Relaxed crystal structures

LaAgSi2 (Cmcm), relaxed in r2SCAN:
{"group": "Cmcm", "cell": {"a": 4.354, "b": 17.527, "c": 4.292}, "sites": [["La", "4c", 0, 0.099, 0.25], ["Ag", "4c", 0, 0.7521, 0.25], ["Si", "4c", 0, 0.3342, 0.25], ["Si", "4c", 0, 0.4675, 0.25]]}

TbFeSi2 (Cmcm), relaxed in r2SCAN:
{"group": "Cmcm", "cell": {"a": 3.938, "b": 17.296, "c": 3.945}, "sites": [["Tb", "4c", 0, 0.1004, 0.25], ["Fe", "4c", 0, 0.75, 0.25], ["Si", "4c", 0, 0.3275, 0.25], ["Si", "4c", 0, 0.464, 0.25]]}

HfNiSi2 (P4/nmm), relaxed in r2SCAN:
{"group": "P4/nmm", "origin": 2, "cell": {"a": 3.669, "c": 8.77}, "sites": [["Hf", "2c", 0.25, 0.25, 0.2605], ["Ni", "2a", 0.75, 0.25, 0], ["Si", "2b", 0.75, 0.25, 0.5], ["Si", "2c", 0.25, 0.25, 0.8441]]}

BaNiSi2 (Cmcm), relaxed in r2SCAN:
{"group": "Cmcm", "cell": {"a": 3.863, "b": 12.512, "c": 6.64}, "sites": [["Ba", "4c", 0, 0.0492, 0.25], ["Ni", "4c", 0, 0.776, 0.25], ["Si", "8f", 0, 0.3136, 0.0614]]}

LaAgSi2 (Cmcm), relaxed in r2SCAN:
{"group": "Cmcm", "cell": {"a": 4.427, "b": 17.886, "c": 4.213}, "sites": [["La", "4c", 0, 0.1002, 0.25], ["Ag", "4c", 0, 0.3281, 0.25], ["Si", "4c", 0, 0.4677, 0.25], ["Si", "4c", 0, 0.7534, 0.25]]}
